Relaxed structures: amorphous SiO2/HfO2 with an oxide layer of 75% Yb and 25% Nb

Each slab has the added oxide between SiO2 below and HfO2 above. Learned potentials melted, quenched and relaxed it. DFT then relaxed only its middle, for up to 12 steps.

A slab (Hf24Nb2O110Si24Yb6), relaxed in r2SCAN:
166
Lattice="10.5 0 0 0 10.5 0 0 0 29" pbc="T T F"
O 3.506 0.895 5.024
O 6.03 0.002 5.152
O 0.724 1.404 5.175
O 8.492 1.073 5.252
O 3.828 8.836 5.463
Si 4.524 10.298 5.687
Si 2.151 1.126 5.907
Si 9.848 1.529 6.032
O 1.508 7.546 6.025
Si 7.138 0.727 6.097
O 4.62 3.964 6.137
O 7.426 4.479 6.081
O 1.972 4.996 6.233
O 9.909 5.659 6.315
O 9.697 3.078 6.438
Si 2.565 8.672 6.508
O 1.912 10.171 6.629
O 6.497 2.115 6.668
Si 6.124 3.7 6.739
Si 0.924 6.165 6.699
O 2.488 2.455 6.803
Si 3.104 3.962 6.804
Si 8.919 4.444 6.786
O 4.598 0.019 7.325
O 9.974 0.565 7.345
O 7.571 10.186 7.281
O 3.237 8.404 7.982
Si 8.942 10.105 8.163
O 6.092 4.233 8.283
O 3.309 4.565 8.269
O 0.801 6.593 8.268
O 8.658 4.427 8.405
O 9.435 8.549 8.397
Si 4.135 9.627 8.61
O 5.502 8.979 9.123
Si 0.013 7.644 9.236
Si 7.353 4.135 9.329
O 8.681 0.318 9.605
O 3.285 10.376 9.769
Si 3.156 4.543 9.904
O 1.01 8.761 9.902
O 7.407 2.655 10.041
O 2.073 3.345 10.271
O 7.409 5.368 10.378
O 9.711 6.814 10.389
O 7.53 8.111 10.449
O 2.929 6.026 10.486
Si 6.237 9.021 10.541
Si 1.867 9.917 10.615
Si 7.82 1.195 10.676
O 4.498 3.912 10.709
O 1.149 0.849 10.796
O 6.444 0.181 10.859
Si 8.181 6.687 10.941
Si 1.652 2.307 11.456
O 5.176 8.639 11.68
O 2.595 9.329 11.934
Yb 4.373 0.201 11.978
O 8.434 1.311 12.138
Yb 3.348 7.202 12.226
Si 4.607 4.323 12.28
O 5.355 5.79 12.3
O 2.945 1.811 12.402
O 0.512 2.929 12.363
O 7.963 6.685 12.539
O 3.142 4.804 12.843
O 5.202 3.177 13.27
Yb 9.686 2.084 13.684
Nb 6.353 6.771 13.701
O 1.704 6.938 13.787
O 4.668 0.359 13.98
O 4.602 7.635 14.025
O 10.455 0.069 14.206
O 6.942 8.609 14.403
Hf 3.462 1.939 14.549
Hf 2.148 4.999 14.537
O 9.769 7.882 14.488
Hf 8.711 9.546 14.565
O 8.718 3.618 14.734
O 1.888 3.11 14.848
Yb 6.684 3.116 14.926
O 6.542 5.398 14.859
O 7.782 0.969 14.999
Si 0.655 7.295 15.022
Yb 5.133 9.299 15.339
O 3.731 5.432 15.519
O 2.501 0.533 15.64
O 0.477 5.725 15.607
O 4.704 2.598 15.95
Nb 0.68 0.206 16.082
O 1.361 8.238 16.156
O 10.364 1.851 16.265
O 9.174 9.78 16.423
Yb 9.606 4.221 16.554
O 5.289 7.527 16.621
Si 4.492 6.121 16.746
Hf 7.869 0.759 17.097
O 7.075 2.648 17.123
O 6.255 10.072 17.143
O 5.434 5.06 17.525
O 3.276 6.538 17.782
Hf 5.188 3.035 17.894
O 0.813 9.998 17.91
O 8.518 5.26 17.999
O 3.631 9.2 18.128
O 0.555 3.994 18.158
O 3.239 3.79 18.273
Hf 1.86 8.098 18.268
O 7.624 8.061 18.358
O 10.357 7.356 18.452
Hf 5.695 8.475 18.47
O 9.074 1.097 18.657
O 4.611 1.478 18.855
Si 1.825 3.245 18.867
Si 8.993 7.931 19.157
O 1.723 1.674 19.255
O 5.413 6.727 19.55
Hf 0.075 0.337 19.614
Hf 7.244 5.351 19.56
Hf 3.715 5.538 19.588
Hf 3.598 0.059 19.654
Hf 10.435 5.479 19.651
O 1.896 6.608 19.715
O 5.492 4.117 19.918
O 9.286 9.272 20.008
O 1.818 9.45 20.06
O 5.244 9.498 20.11
O 1.812 4.171 20.204
O 8.886 4.178 20.185
O 8.766 6.703 20.209
O 0.127 0.108 21.743
O 3.622 0.106 21.747
O 7.126 0.107 21.749
O 0.129 5.356 21.739
O 3.614 5.357 21.74
O 7.118 5.356 21.735
O 0.128 2.83 21.942
O 3.625 2.83 21.94
O 7.13 2.831 21.937
O 0.122 8.082 21.935
O 3.621 8.081 21.941
O 7.123 8.08 21.932
Hf 1.876 3.947 22.228
Hf 5.375 3.946 22.221
Hf 8.879 3.945 22.224
Hf 1.871 9.198 22.228
Hf 5.373 9.198 22.231
Hf 8.874 9.198 22.227
Hf 0.128 1.359 23.331
Hf 3.627 1.361 23.331
Hf 7.128 1.363 23.331
Hf 0.121 6.612 23.325
Hf 3.619 6.608 23.325
Hf 7.12 6.611 23.32
O 1.874 0.067 23.703
O 5.376 0.068 23.704
O 8.881 0.068 23.701
O 1.872 5.318 23.702
O 5.369 5.317 23.69
O 8.872 5.32 23.691
O 1.878 2.51 23.758
O 5.379 2.51 23.751
O 8.877 2.511 23.758
O 1.868 7.761 23.755
O 5.373 7.758 23.753
O 8.869 7.76 23.752

A slab (Hf24Nb2O110Si24Yb6), relaxed in r2SCAN:
166
Lattice="10.5 0 0 0 10.5 0 0 0 29" pbc="T T F"
O 4.682 3.587 5.103
O 3.889 1.062 5.187
O 7.399 4.626 5.215
O 5.248 6.187 5.181
O 4.439 8.883 5.277
O 2.062 2.992 5.54
O 0.279 1.008 5.62
Si 5.783 4.693 5.598
Si 3.622 2.554 5.826
O 9.86 3.636 5.791
O 9.553 6.292 5.949
O 8.658 9.953 5.876
Si 5.192 7.603 5.975
Si 4.602 10.347 5.984
Si 0.587 2.57 6.112
Si 8.778 4.847 6.115
O 6.201 0.14 6.152
O 6.732 8.081 6.252
O 0.325 8.695 6.387
Si 10.162 10.208 6.417
Si 7.301 9.563 6.655
Si 10.303 7.266 7.04
O 5.727 4.439 7.191
O 4.367 7.405 7.345
O 3.867 2.398 7.446
O 4.069 10.345 7.53
O 0.714 2.523 7.727
O 8.222 4.952 7.662
O 1.017 6.368 7.656
O 10.142 0.188 7.971
Si 6.739 4.906 8.348
O 9.318 7.638 8.285
O 7.586 9.566 8.257
Si 4.22 1.172 8.472
Si 10.347 1.604 8.738
Si 4.479 6.776 8.819
O 5.84 1.339 8.867
O 6.03 6.222 8.925
O 8.711 1.931 8.968
O 3.157 5.907 8.996
Si 8.924 9.038 8.953
Si 1.584 6.2 9.199
O 6.745 3.723 9.421
Si 7.122 2.127 9.623
O 3.22 1.288 9.671
O 1.058 4.92 9.991
O 1.159 7.562 10.034
O 0.644 1.214 10.055
O 4.533 7.847 10.078
O 9.448 9.061 10.423
Si 2.1 1.375 10.854
O 7.045 1.964 11.187
Si 0.034 7.974 11.163
O 1.963 2.901 11.405
Si 1.025 4.2 11.469
O 7.607 5.255 11.531
O 4.677 5.589 11.481
Si 4.983 7.169 11.498
O 9.791 6.642 11.612
O 9.94 3.956 11.677
O 2.503 0.276 11.894
Yb 6.308 3.76 12.131
Si 9.038 5.27 12.136
O 6.444 7.646 12.149
O 0.579 8.756 12.42
O 1.514 5.128 12.726
O 4.236 7.777 12.934
O 4.443 3.278 13.03
Yb 3.66 5.186 13.498
Yb 3.738 10.166 13.488
Si 5.854 7.36 13.678
O 5.607 0.73 13.815
O 9.147 5.276 13.768
O 5.672 5.826 14.005
Si 0.391 9.21 13.99
O 9.73 10.214 14.309
O 6.721 3.34 14.411
O 3.229 1.428 14.475
Hf 0.475 5.895 14.511
O 1.874 9.645 14.519
Nb 5.091 2.296 14.63
O 0.227 7.808 14.856
O 6.182 8.359 14.874
O 2.369 6.182 15.039
O 3.68 4.059 15.394
Yb 8.143 4.548 15.789
O 4.16 9.507 15.877
Yb 9.603 0.99 15.996
O 0.914 1.881 16.044
O 10.428 5.061 16.135
Yb 2.332 8.222 16.135
Hf 2.595 1.07 16.323
O 7.44 6.368 16.334
O 4.258 7.082 16.347
Si 5.277 8.354 16.269
O 4.667 1.936 16.565
O 8.425 2.565 16.742
Nb 3.418 5.247 16.809
O 1.986 9.941 17.381
O 5.018 4.852 17.667
O 2.027 6.744 17.7
O 6.103 8.339 17.66
O 9.542 0.479 18.01
O 2.185 4.311 18.023
O 8.664 4.828 18.103
Hf 0.099 5.375 18.214
Hf 7.836 6.915 18.15
O 9.746 7.271 18.174
O 6.152 0.386 18.285
O 2.814 1.691 18.328
Hf 5.02 1.954 18.554
Hf 8.679 2.518 18.716
O 6.675 3.09 19.035
O 0.043 3.405 19.102
O 3.804 8.756 19.284
Hf 2.406 10.328 19.358
O 7.763 8.736 19.494
Hf 5.803 9.462 19.475
Hf 5.618 4.786 19.619
Hf 2.402 7.266 19.603
Hf 9.45 9.759 19.559
Hf 2.024 3.043 19.654
O 1 8.883 19.693
O 4.094 3.349 19.824
O 7.135 6.068 19.849
O 4.314 0.611 20.033
O 8.191 0.94 20.035
O 0.9 6.004 20.027
O 4.101 6.158 20.041
O 1.002 1.139 20.071
O 2.47 4.75 21.655
O 5.969 4.75 21.654
O 9.464 4.752 21.657
O 2.48 10.001 21.651
O 5.981 10 21.656
O 9.475 10.002 21.652
O 2.473 2.03 21.845
O 9.473 2.033 21.848
O 2.474 7.279 21.849
O 9.475 7.28 21.85
O 5.974 2.029 21.852
O 5.976 7.28 21.851
Hf 0.723 0.917 22.131
Hf 4.223 0.916 22.135
Hf 7.724 0.916 22.138
Hf 0.723 6.166 22.137
Hf 4.224 6.166 22.136
Hf 7.723 6.165 22.139
Hf 2.47 3.501 23.238
Hf 5.97 3.504 23.24
Hf 9.47 3.502 23.242
Hf 2.477 8.754 23.237
Hf 5.978 8.753 23.241
Hf 9.477 8.753 23.238
O 0.716 4.798 23.611
O 4.219 4.801 23.612
O 7.713 4.798 23.615
O 0.726 10.049 23.604
O 7.729 10.049 23.614
O 4.228 10.052 23.612
O 0.722 2.355 23.662
O 4.218 2.358 23.66
O 7.722 2.355 23.666
O 0.727 7.607 23.665
O 4.226 7.609 23.66
O 7.728 7.606 23.666

A slab (Hf24Nb2O110Si24Yb6), relaxed in r2SCAN:
166
Lattice="10.5 0 0 0 10.5 0 0 0 29" pbc="T T F"
O 6.951 3.549 5.18
O 6.337 0.711 5.25
O 8.089 6.135 5.506
O 4.456 2.57 5.551
O 9.718 8.455 5.563
Si 6.037 2.273 5.692
O 7.079 8.586 5.732
O 1.895 8.942 5.714
O 0.237 0.528 5.857
Si 8.378 7.651 6.098
O 2.039 2.406 6.187
Si 7.242 4.876 6.153
O 3.613 6.975 6.242
Si 0.393 9.435 6.156
O 4.548 9.423 6.222
Si 6.135 9.835 6.172
O 5.799 5.492 6.546
Si 3.227 8.515 6.569
O 9.952 2.892 6.678
Si 0.662 1.818 6.763
Si 3.451 2.865 6.807
O 3.433 4.455 7.089
Si 4.321 5.8 7.112
O 6.229 2.314 7.289
O 8.01 4.345 7.497
O 8.595 7.397 7.685
O 6.647 10.227 7.669
O 0.296 9.447 7.769
Si 8.977 3.139 7.961
O 2.76 8.645 8.143
O 3.767 2.085 8.224
Si 6.831 1.205 8.29
O 0.946 1.65 8.374
O 8.358 1.677 8.392
O 4.397 6.359 8.609
Si 1.286 8.733 8.831
O 0.512 7.299 9.008
Si 9.38 7.274 9.06
O 9.83 3.416 9.323
O 5.876 1.258 9.599
Si 0.646 2.53 9.695
Si 4.376 1.929 9.769
O 8.935 5.906 9.776
O 8.93 8.548 9.954
O 1.727 3.682 10.057
Si 4.087 6.681 10.143
O 1.435 9.515 10.211
O 3.318 0.9 10.485
O 4.6 3.216 10.719
O 2.751 5.966 10.67
O 4.211 8.213 10.726
O 0.727 1.466 10.917
Si 1.912 0.322 11.043
Si 1.76 4.806 11.209
O 5.3 6.209 11.227
Si 9.2 5.503 11.327
O 6.755 8.513 11.43
Si 8.376 8.47 11.454
O 0.313 5.38 11.58
O 8.383 4.274 11.868
Si 5.362 7.838 11.878
O 8.738 6.953 12.079
Yb 4.849 4.414 12.411
O 9.053 9.579 12.368
O 2.482 4.208 12.559
O 2.032 10.371 12.59
O 5.117 7.779 13.431
O 8.133 1.438 13.581
O 6.418 5.045 13.774
Yb 8.039 3.625 13.855
Si 1.75 0.422 14.094
O 2.216 1.964 14.072
Si 2.485 3.567 14.145
Yb 7.846 6.871 14.192
Nb 8.651 10.292 14.175
O 7.239 9.028 14.256
O 4.05 3.928 14.42
O 0.169 0.1 14.507
O 9.1 5.21 14.603
O 9.66 8.137 14.985
O 1.419 4.202 15.107
O 2.41 9.953 15.234
O 5.337 0.472 15.429
O 1.774 7.138 15.391
Yb 5.411 8.74 15.511
O 6.874 2.957 15.688
Yb 5.385 5.17 15.825
Nb 0.79 8.722 15.778
Yb 0.158 5.655 15.916
O 7.85 0.393 16.03
Si 6.484 1.391 16.03
O 6.911 6.893 16.027
O 4.271 6.96 16.09
Hf 2.807 6.775 17.425
O 0.62 7.438 17.396
O 0.661 9.819 17.39
O 3.878 4.85 17.488
O 9.048 5.236 17.545
O 6.378 1.581 17.694
O 3.716 1.763 17.742
O 1.355 5.065 17.721
O 6.172 8.876 17.687
O 1.216 1.878 17.79
O 6.473 5.059 17.774
O 8.748 8.662 17.76
O 3.271 8.779 17.764
O 8.867 1.76 17.918
Hf 2.477 0.146 18.042
Hf 7.68 6.961 17.974
Hf 7.9 3.508 18.131
Hf 2.539 3.407 18.185
Hf 7.849 10.413 18.163
Hf 10.428 8.604 19.123
O 3.995 6.822 19.16
Hf 4.939 8.671 19.246
Hf 5.102 1.664 19.305
Hf 10.376 1.716 19.287
Hf 5.115 5.136 19.282
Hf 10.48 5.357 19.279
O 9.201 6.928 19.446
O 9.326 3.6 19.508
O 9.345 10.395 19.508
O 4.002 10.469 19.484
O 4.013 3.443 19.621
O 6.472 6.968 19.63
O 6.54 0.006 19.733
O 6.58 3.381 19.682
O 1.357 10.499 19.71
O 1.311 3.49 19.773
O 1.26 6.989 19.75
O 0.137 1.715 21.362
O 5.386 1.716 21.369
O 0.137 5.216 21.363
O 5.387 5.215 21.369
O 0.138 8.715 21.364
O 5.388 8.715 21.368
O 2.665 1.71 21.564
O 7.913 1.711 21.564
O 2.665 5.211 21.562
O 7.913 5.212 21.563
O 2.666 8.711 21.56
O 7.915 8.71 21.564
Hf 1.552 3.461 21.847
Hf 1.552 6.961 21.846
Hf 1.553 10.46 21.847
Hf 6.801 3.461 21.852
Hf 6.801 6.961 21.852
Hf 6.802 10.46 21.853
Hf 9.39 1.71 22.948
Hf 9.389 5.21 22.949
Hf 4.138 1.709 22.953
Hf 4.137 5.21 22.953
Hf 4.137 8.709 22.951
Hf 9.39 8.709 22.95
O 0.184 3.462 23.319
O 5.433 3.462 23.326
O 0.185 6.963 23.321
O 5.433 6.963 23.326
O 0.184 10.464 23.32
O 5.433 10.462 23.325
O 2.992 3.461 23.375
O 8.244 3.461 23.375
O 2.991 6.96 23.374
O 8.244 6.96 23.377
O 2.992 10.46 23.375
O 8.245 10.46 23.376

A slab (Hf24Nb2O110Si24Yb6), relaxed in r2SCAN:
166
Lattice="10.5 0 0 0 10.5 0 0 0 29" pbc="T T F"
O 7.549 8.555 5.012
O 10.416 8.448 5.149
O 9.002 6.321 5.194
O 5.518 10.246 5.356
O 6.22 2.295 5.544
Si 8.935 7.883 5.553
O 3.552 1.296 5.654
O 8.865 1.651 5.737
O 2.024 6.709 5.806
O 2.268 9.375 5.765
O 0.997 1.225 5.882
Si 5.123 1.172 6.034
O 8.237 4.099 6.003
O 0.493 4.634 5.952
Si 1.264 8.144 6.053
Si 6.49 9.203 6.091
Si 9.44 5.14 6.222
Si 2.34 0.419 6.288
Si 7.66 2.62 6.256
Si 10.136 1.412 6.707
Si 1.809 5.321 6.672
O 5.609 8.139 6.947
O 3.163 4.462 6.975
O 7.305 10.165 7.139
O 8.773 8.165 7.162
O 9.89 0.076 7.585
O 0.75 8.021 7.602
O 5.156 1.197 7.672
O 10.246 2.674 7.736
O 9.471 5.821 7.699
O 2.434 0.303 7.898
O 7.465 2.416 7.86
Si 8.641 9.618 7.864
O 1.423 5.681 8.225
O 5.323 3.706 8.372
Si 4.047 4.688 8.367
O 4.529 6.225 8.378
Si 0.167 6.698 8.398
Si 5.025 7.752 8.423
Si 6.013 2.256 8.569
O 3.753 8.69 8.839
Si 2.891 9.976 9.227
Si 10.012 3.051 9.277
O 8.323 9.56 9.438
O 6.232 7.895 9.502
O 8.937 3.993 9.777
O 3.291 4.536 9.797
O 10.131 7.055 9.845
O 3.856 0.418 10.116
O 6.084 1.847 10.115
O 0.643 2.361 10.215
O 1.726 9.346 10.162
Si 7.212 8.837 10.394
Si 5.22 0.72 10.939
O 2.446 6.857 11.14
O 6.225 9.938 11.085
Si 2.817 5.251 11.187
Si 9.618 7.231 11.384
O 8.139 7.962 11.41
Si 1.826 8.371 11.497
O 1.475 4.428 11.624
Si 0.786 2.967 11.752
O 0.288 8.163 12.023
O 9.577 5.831 12.149
O 4.7 1.418 12.289
O 9.771 3.142 12.271
O 3.869 4.952 12.375
O 2.693 9.167 12.588
O 1.571 2.085 12.881
Yb 5.78 3.56 13.031
Si 9.212 4.497 12.991
O 7.646 4.482 13.262
Yb 3.076 0.508 13.438
O 6.989 9.793 13.98
O 6.48 2.016 14.168
O 10.275 4.409 14.327
Yb 3.12 5.358 14.466
O 5.087 4.709 14.587
O 9.17 7.329 14.563
Si 6.196 0.562 14.724
O 9.655 1.463 14.779
O 4.612 0.213 14.906
Hf 0.737 2.553 14.951
Nb 8.194 8.784 15.133
O 1.989 0.796 15.398
O 2.507 3.612 15.437
O 1.717 6.728 15.371
Yb 10.148 5.903 15.848
Yb 6.297 5.583 16.024
O 7.022 0.51 16.198
O 9.376 9.705 16.185
O 7.167 7.767 16.377
O 3.667 8.761 16.373
Hf 9.05 1.214 16.629
O 8.263 5.03 16.55
O 3.769 5.689 16.728
O 10.493 2.784 16.817
Nb 3 10.418 16.821
Hf 3.775 3.62 17.139
O 4.359 1.544 17.166
O 5.823 3.699 17.235
Hf 2.447 7.255 17.173
O 1.497 9.216 17.618
O 0.779 6.202 17.733
Hf 6.147 1.166 17.969
O 7.819 2.223 18.024
O 2.276 2.547 18.143
O 6.229 6.118 18.092
O 6.128 9.574 18.217
O 10.09 0.769 18.297
Hf 7.657 4.35 18.41
Hf 7.451 7.87 18.459
O 3.381 10.448 18.825
Hf 0.431 2.56 18.91
O 8.991 8.953 18.941
O 8.597 6.284 18.988
O 3.769 7.488 18.992
O 9.499 3.983 19.076
O 3.934 4.125 19.15
Hf 0.289 9.594 19.315
Hf 4.926 5.801 19.556
Hf 10.471 5.844 19.554
Hf 4.746 9.242 19.599
O 5.567 0.888 19.897
Yb 3.491 2.026 19.903
O 6.442 4.447 20.05
O 0.867 7.727 20.016
O 1.287 0.909 20.08
O 1.202 4.26 20.059
O 6.183 7.739 20.07
O 10.242 2.524 21.65
O 10.243 6.016 21.649
O 10.246 9.516 21.649
O 4.99 2.521 21.66
O 4.992 6.018 21.659
O 4.995 9.517 21.657
O 2.273 9.513 21.848
O 2.27 2.512 21.851
O 7.517 2.517 21.854
O 2.27 6.012 21.853
O 7.519 6.015 21.855
O 7.52 9.515 21.85
Hf 1.16 0.762 22.133
Hf 6.407 0.765 22.143
Hf 1.157 4.263 22.136
Hf 6.405 4.266 22.145
Hf 1.16 7.761 22.134
Hf 6.408 7.766 22.143
Hf 3.741 2.511 23.244
Hf 8.995 2.516 23.237
Hf 3.742 6.011 23.244
Hf 8.996 6.014 23.238
Hf 3.742 9.511 23.241
Hf 8.996 9.514 23.235
O 5.038 0.765 23.615
O 10.29 0.767 23.603
O 5.036 4.266 23.618
O 10.289 4.268 23.61
O 5.038 7.764 23.614
O 10.29 7.764 23.605
O 2.596 0.76 23.665
O 7.851 0.764 23.664
O 2.595 4.26 23.666
O 7.848 4.265 23.668
O 2.596 7.763 23.665
O 7.85 7.767 23.666

A slab (Hf24Nb2O110Si24Yb6), relaxed in r2SCAN:
166
Lattice="10.5 0 0 0 10.5 0 0 0 29" pbc="T T F"
O 5.884 4.93 5.119
O 6.747 2.186 5.205
O 7.482 9.965 5.271
O 4.007 6.961 5.403
O 6.456 7.503 5.417
O 4.28 2.982 5.568
O 2.08 8.963 5.611
O 2.395 1.121 5.687
O 1.597 6.34 5.74
Si 5.82 3.424 5.774
O 1.711 3.65 5.771
Si 5.43 6.338 5.846
Si 7.099 0.85 6.071
Si 2.645 7.499 6.093
O 8.898 7.745 6.129
Si 7.484 8.54 6.083
Si 2.865 2.581 6.208
O 9.919 5.189 6.19
Si 1.023 4.974 6.382
Si 1.762 10.338 6.441
O 0.201 0.15 6.771
O 5.765 0.5 6.971
Si 9.241 6.435 7.02
O 8.332 1.097 7.091
O 6.34 3.605 7.315
O 5.428 6.012 7.461
O 7.07 8.876 7.631
O 7.943 5.783 7.711
O 2.886 7.628 7.697
O 3.097 2.569 7.807
Si 9.657 0.679 7.901
O 2.472 10.2 7.885
O 1.308 4.886 7.984
Si 6.574 5.019 8.098
O 10.321 6.966 8.141
Si 6.027 9.979 8.221
Si 3.154 8.936 8.619
O 10.076 2.051 8.696
Si 2.233 3.713 8.72
O 4.735 9.194 8.749
O 9.602 10.301 9.227
O 6.706 0.259 9.429
O 6.317 4.861 9.634
Si 9.992 6.753 9.768
O 8.657 7.602 10.137
O 2.634 8.796 10.097
O 2.521 3.932 10.22
O 9.662 5.215 10.231
Si 9.985 1.251 10.266
O 0.694 7.232 10.729
O 0.906 0.612 10.826
Si 7.193 0.202 10.945
O 10.084 2.758 11.127
O 8.65 0.815 11.204
Si 6.43 4.947 11.244
Si 2.051 7.926 11.299
Si 9.321 4.13 11.421
Si 7.832 7.713 11.521
O 7.687 3.949 11.586
O 6.784 6.495 11.642
O 7.143 9.195 11.611
O 6.12 1.146 11.736
O 3.052 6.82 11.834
O 5.07 4.473 11.903
Yb 3.089 4.832 12.218
Si 1.438 0.216 12.289
O 1.733 9.056 12.466
O 2.699 1.05 12.803
O 8.838 7.663 12.807
O 9.746 4.682 12.899
O 0.219 0.43 13.353
Nb 6.389 1.759 13.517
O 1.427 5.94 13.934
O 8.071 1.139 13.978
Yb 9.137 9.596 14.004
Hf 9.905 6.321 14.077
O 6.123 3.484 14.341
O 5.148 0.825 14.404
O 3.615 4.384 14.381
Yb 10.016 2.037 14.654
O 0.01 8.139 14.7
Yb 3.036 1.298 14.825
O 1.427 2.875 15.036
Yb 2.002 8.133 15.113
Si 4.891 3.91 15.295
O 8.207 6.638 15.298
O 5.565 7.554 15.275
Hf 1.826 4.775 15.562
O 7.736 9.227 15.713
O 2.973 9.912 15.729
O 9.867 0.171 15.762
Si 7.074 7.754 15.757
O 10.434 5.55 15.999
O 4.216 2.653 16.137
O 2.932 6.489 16.099
O 9.072 3.174 16.16
O 5.379 4.901 16.447
Hf 4.691 6.712 16.917
Hf 8.995 6.279 17.304
O 7.019 7.274 17.34
Hf 8.981 10.117 17.408
O 1.711 8.438 17.486
O 7.538 1.257 17.646
O 2.322 4.279 17.565
O 2.16 1.213 17.677
O 9.489 8.171 17.735
Hf 3.174 9.842 17.763
O 10.011 1.29 17.898
Nb 8.815 2.837 17.945
O 7.917 4.671 17.913
O 4.635 8.525 17.916
Hf 3.559 2.646 18.079
O 4.589 0.772 18.407
O 10.403 6.111 18.759
O 5.077 6.111 18.853
O 5.2 3.141 19.074
O 10.337 3.307 19.114
Hf 0.702 8.073 19.128
Hf 0.914 1.108 19.292
Hf 6.313 1.249 19.26
Hf 1.293 4.762 19.279
Hf 6.433 4.779 19.302
Yb 6.266 8.044 19.264
O 10.254 9.902 19.282
O 7.247 9.963 19.605
O 7.605 2.864 19.739
O 2.275 9.949 19.674
O 2.351 2.874 19.768
O 7.569 6.419 19.825
O 2.162 6.507 19.784
O 1.092 1.192 21.38
O 6.343 1.189 21.382
O 1.088 4.679 21.39
O 6.339 4.679 21.384
O 1.091 8.178 21.38
O 6.341 8.18 21.378
O 3.617 1.182 21.571
O 8.867 1.186 21.578
O 3.613 4.678 21.584
O 8.864 4.683 21.587
O 3.613 8.176 21.569
O 8.864 8.184 21.575
Hf 2.497 2.929 21.87
Hf 7.749 2.933 21.872
Hf 2.496 6.427 21.869
Hf 7.749 6.432 21.867
Hf 2.501 9.93 21.857
Hf 7.751 9.934 21.865
Hf 5.083 1.179 22.962
Hf 10.336 1.183 22.965
Hf 5.084 4.677 22.967
Hf 10.332 4.682 22.973
Hf 5.081 8.177 22.957
Hf 10.333 8.182 22.962
O 1.125 2.929 23.344
O 6.373 2.931 23.341
O 1.123 6.434 23.341
O 6.372 6.431 23.334
O 1.124 9.934 23.324
O 6.372 9.93 23.329
O 3.933 2.925 23.396
O 9.185 2.932 23.401
O 3.934 6.432 23.393
O 9.183 6.437 23.395
O 3.934 9.927 23.382
O 9.185 9.933 23.393
